Relaxed structures: Pc Ag2ZnSiS4(010) on I4/mmm Bi2O2Se(101)

2 cells of Ag2ZnSiS4(010) on 4 of Bi2O2Se(101), with [101] along [010]; the film is strained by +0.3% and −1.2% in the plane and +0.7% along its normal. The learned potential PET-MAD placed the film on the substrate, for up to three pairs of terminations. DFT then relaxed up to 6 Å on each side of the interface, with the rest of the substrate held and the rest of the film rigid, and the same atoms of each slab alone.

The interface (24 Ag, 48 Bi, 48 O, 48 S, 24 Se, 12 Si and 12 Zn atoms), relaxed in r2SCAN+rVV10:
216
Lattice="-7.769 0 0 0 -12.8263 0 0 0 53.76" pbc="T T F"
Bi -3.9 -11.469 6.558
Bi -0.015 -11.469 6.558
Bi -5.842 -5.055 6.558
Bi -1.958 -5.055 6.558
O -5.828 -10.233 6.734
O -1.944 -10.233 6.734
O -3.886 -3.82 6.734
O -0.001 -3.82 6.734
Se -7.763 -6.99 7.658
Se -3.879 -6.99 7.658
Se -5.821 -0.577 7.658
Se -1.937 -0.577 7.658
O -3.885 -10.595 8.537
O -0.001 -10.595 8.537
O -5.827 -4.182 8.537
O -1.943 -4.182 8.537
Bi -5.829 -9.4 8.746
Bi -1.945 -9.4 8.746
Bi -3.887 -2.987 8.746
Bi -0.003 -2.987 8.746
Bi -3.885 -12.366 10.132
Bi -0.001 -12.366 10.132
Bi -5.828 -5.953 10.132
Bi -1.943 -5.953 10.132
O -5.827 -11.072 10.417
O -1.942 -11.072 10.417
O -3.884 -4.659 10.417
O 0 -4.659 10.417
Se -3.885 -8.121 11.338
Se 0 -8.121 11.338
Se -5.827 -1.707 11.338
Se -1.942 -1.707 11.338
O -3.885 -11.621 12.263
O 0 -11.621 12.263
O -5.827 -5.208 12.263
O -1.942 -5.208 12.263
Bi -5.827 -10.419 12.645
Bi -1.942 -10.419 12.645
Bi -3.885 -4.006 12.645
Bi 0 -4.006 12.645
Bi -5.827 -6.998 13.732
Bi -1.942 -6.998 13.732
Bi -3.885 -0.585 13.732
Bi 0 -0.585 13.732
O -5.827 -12.21 14.114
O -1.942 -12.21 14.114
O -3.885 -5.796 14.114
O 0 -5.796 14.114
Se -3.885 -9.297 15.04
Se 0 -9.297 15.04
Se -5.827 -2.884 15.04
Se -1.942 -2.884 15.04
O -3.885 -12.798 15.965
O 0 -12.798 15.965
O -5.827 -6.384 15.965
O -1.942 -6.384 15.965
Bi -5.827 -11.596 16.347
Bi -1.942 -11.596 16.347
Bi -3.885 -5.183 16.347
Bi 0 -5.183 16.347
Bi -5.827 -8.175 17.434
Bi -1.942 -8.175 17.434
Bi -3.885 -1.762 17.434
Bi 0 -1.762 17.434
O -3.885 -6.973 17.816
O 0 -6.973 17.816
O -5.827 -0.56 17.816
O -1.942 -0.56 17.816
Se -3.885 -10.473 18.742
Se 0 -10.473 18.742
Se -5.827 -4.06 18.742
Se -1.942 -4.06 18.742
O -5.827 -7.561 19.667
O -1.942 -7.561 19.667
O -3.885 -1.148 19.667
O 0 -1.148 19.667
Bi -5.827 -12.772 20.049
Bi -1.942 -12.772 20.049
Bi -3.885 -6.359 20.049
Bi 0 -6.359 20.049
Bi -5.827 -9.351 21.136
Bi -1.942 -9.351 21.136
Bi -3.885 -2.938 21.136
Bi 0 -2.938 21.136
O -3.885 -8.149 21.518
O 0 -8.149 21.518
O -5.827 -1.736 21.518
O -1.942 -1.736 21.518
Se -1.953 -5.284 22.39
Se -7.745 -11.594 22.475
Se -3.912 -11.583 22.478
Se -5.853 -5.256 22.457
O -5.823 -8.719 23.322
O -3.918 -2.317 23.348
O -1.897 -8.68 23.424
O -0.045 -2.34 23.414
Bi -7.681 -7.372 23.665
Bi -3.743 -7.343 23.653
Bi -5.841 -1.118 23.684
Bi -2.032 -1.099 23.696
Bi -5.694 -10.412 24.683
Bi -1.842 -10.304 25.063
Bi -0.07 -3.902 25.202
O -7.579 -9.254 25.345
O -3.908 -9.193 25.266
Bi -3.944 -4.013 25.362
O -2.059 -2.772 25.369
O -5.889 -2.703 25.375
Se -2.038 -6.253 25.968
Se -3.941 -0.006 26.008
Se -0.068 -12.762 26.063
Se -5.943 -6.407 26.13
O -1.862 -9.5 27.082
O -0.06 -3.039 27.243
Bi -3.697 -8.221 27.254
Bi -5.896 -1.68 27.326
Bi -1.881 -1.601 27.332
Bi -7.485 -8.453 27.381
O -4.196 -3.254 27.445
O -5.581 -9.598 27.685
Zn -4.327 -3.867 29.312
Zn -5.019 -10.327 29.394
S -1.064 -6.434 29.417
Ag -0.606 -4.005 29.435
S -0.952 -12.731 29.539
S -4.499 -6.135 29.512
S -4.444 -12.578 29.564
Ag -1.075 -10.289 29.756
S -3.13 -9.08 30.315
S -2.646 -2.672 30.38
Si -2.789 -6.949 30.488
Ag -6.625 -6.951 30.583
Si -2.706 -0.514 30.553
S -6.325 -3.165 30.681
Ag -6.547 -0.657 30.693
S -6.68 -9.506 30.804
S -2.76 -6.34 32.529
S -2.753 -12.734 32.584
Ag -2.756 -10.214 32.567
Si -6.575 -3.768 32.73
Ag -2.682 -3.831 32.651
Si -6.721 -10.172 32.835
S -6.803 -12.294 32.927
S -6.771 -5.886 32.882
S -0.538 -2.913 33.65
S -0.683 -9.307 33.715
Zn -0.877 -6.969 33.683
Zn -0.875 -0.607 33.705
S -4.935 -9.579 33.847
Ag -4.804 -7.116 33.789
S -4.845 -3.177 33.844
Ag -4.826 -0.71 33.79
S -0.995 -12.76 35.94
S -0.995 -6.347 35.94
S -4.508 -12.505 36.1
Ag -0.812 -10.272 36.068
Zn -4.74 -10.181 36.117
S -4.508 -6.091 36.1
Ag -0.812 -3.859 36.068
Zn -4.74 -3.768 36.117
S -2.869 -9.07 36.889
S -2.869 -2.656 36.889
Si -2.765 -6.946 36.974
Si -2.765 -0.533 36.974
Ag -6.613 -6.982 37.207
Ag -6.613 -0.569 37.207
S -6.558 -9.501 37.372
S -6.558 -3.088 37.372
S -2.678 -12.707 39.004
S -2.678 -6.294 39.004
Ag -2.724 -10.188 39.172
Ag -2.724 -3.775 39.172
Si -6.646 -10.152 39.403
Si -6.646 -3.738 39.403
S -6.759 -12.274 39.487
S -6.759 -5.861 39.487
S -0.62 -9.296 40.278
Ag -4.704 -7.062 40.307
Zn -0.861 -6.974 40.26
S -0.62 -2.883 40.278
Ag -4.704 -0.649 40.307
Zn -0.861 -0.561 40.26
S -4.878 -9.552 40.436
S -4.878 -3.139 40.436
S -0.984 -12.758 42.506
S -0.984 -6.345 42.506
Ag -0.822 -10.265 42.636
Ag -0.822 -3.852 42.636
S -4.556 -12.479 42.656
Zn -4.783 -10.137 42.713
S -4.556 -6.066 42.656
Zn -4.783 -3.724 42.713
S -2.877 -9.049 43.439
S -2.877 -2.636 43.439
Si -2.795 -6.919 43.488
Si -2.795 -0.506 43.488
Ag -6.612 -6.967 43.938
Ag -6.612 -0.554 43.938
S -6.606 -9.518 43.992
S -6.606 -3.105 43.992
S -2.635 -12.587 45.489
S -2.635 -6.174 45.489
Ag -2.923 -9.991 45.846
Ag -2.923 -3.578 45.846
Si -6.651 -10.13 46.08
Si -6.651 -3.717 46.08
Zn -0.726 -7.213 46.151
Zn -0.726 -0.8 46.151
S -6.686 -12.286 46.287
Ag -4.622 -7.385 46.337
S -6.686 -5.873 46.287
Ag -4.622 -0.972 46.337
S -0.673 -9.316 46.915
S -0.673 -2.903 46.915
S -4.987 -9.618 47.228
S -4.987 -3.205 47.228

The strained slab of Pc Ag2ZnSiS4(010) alone (24 Ag, 48 S, 12 Si and 12 Zn atoms), relaxed in r2SCAN+rVV10:
96
Lattice="-7.769 0 0 0 -12.8263 0 0 0 32" pbc="T T F"
S -1.084 -12.819 6.976
S -1.084 -6.406 6.975
S -4.551 -12.518 7.267
S -4.55 -6.105 7.268
Ag -0.755 -10.577 7.843
Ag -0.753 -4.164 7.842
S -2.795 -9.072 7.911
S -2.793 -2.658 7.911
Zn -4.6 -10.414 8.047
Zn -4.599 -4 8.046
Si -2.757 -6.912 8.118
Si -2.759 -0.498 8.118
Ag -6.776 -6.801 8.333
Ag -6.776 -0.389 8.333
S -6.527 -9.383 8.682
S -6.526 -2.97 8.683
S -2.718 -12.705 10.199
S -2.718 -6.292 10.199
Ag -2.74 -10.158 10.26
Ag -2.74 -3.745 10.26
S -6.766 -12.25 10.736
Si -6.684 -10.119 10.687
S -6.765 -5.837 10.736
Si -6.683 -3.706 10.687
S -0.68 -9.279 11.524
Ag -4.708 -7.046 11.548
Zn -0.899 -6.932 11.473
S -0.679 -2.865 11.524
Ag -4.708 -0.633 11.548
Zn -0.899 -0.519 11.473
S -4.882 -9.533 11.678
S -4.881 -3.12 11.678
S -0.996 -12.752 13.75
S -0.996 -6.339 13.75
S -4.509 -12.497 13.91
Ag -0.813 -10.265 13.878
Zn -4.741 -10.173 13.927
S -4.509 -6.084 13.91
Ag -0.813 -3.852 13.878
Zn -4.741 -3.76 13.927
S -2.87 -9.062 14.699
S -2.87 -2.649 14.699
Si -2.766 -6.939 14.784
Si -2.766 -0.525 14.784
Ag -6.614 -6.974 15.017
Ag -6.614 -0.561 15.017
S -6.559 -9.493 15.182
S -6.559 -3.08 15.182
S -2.679 -12.699 16.814
S -2.679 -6.286 16.814
Ag -2.725 -10.181 16.982
Ag -2.725 -3.767 16.982
Si -6.647 -10.144 17.212
Si -6.647 -3.731 17.212
S -6.76 -12.266 17.297
S -6.76 -5.853 17.297
S -0.621 -9.288 18.088
Ag -4.705 -7.054 18.117
Zn -0.862 -6.966 18.07
S -0.621 -2.875 18.088
Ag -4.705 -0.641 18.117
Zn -0.862 -0.553 18.07
S -4.878 -9.544 18.246
S -4.878 -3.131 18.246
S -0.985 -12.75 20.316
S -0.985 -6.337 20.316
Ag -0.823 -10.258 20.446
Ag -0.823 -3.845 20.446
S -4.557 -12.472 20.465
Zn -4.784 -10.129 20.523
S -4.557 -6.058 20.465
Zn -4.784 -3.716 20.523
S -2.878 -9.041 21.249
S -2.878 -2.628 21.249
Si -2.796 -6.911 21.298
Si -2.796 -0.498 21.298
Ag -6.613 -6.959 21.748
Ag -6.613 -0.546 21.748
S -6.606 -9.511 21.802
S -6.606 -3.097 21.802
S -2.636 -12.579 23.299
S -2.636 -6.166 23.299
Ag -2.924 -9.983 23.656
Ag -2.924 -3.57 23.656
Si -6.652 -10.123 23.89
Si -6.652 -3.71 23.89
Zn -0.727 -7.205 23.961
Zn -0.727 -0.792 23.961
S -6.687 -12.278 24.097
Ag -4.623 -7.378 24.147
S -6.687 -5.865 24.097
Ag -4.623 -0.964 24.147
S -0.674 -9.309 24.725
S -0.674 -2.896 24.725
S -4.988 -9.611 25.038
S -4.988 -3.198 25.038
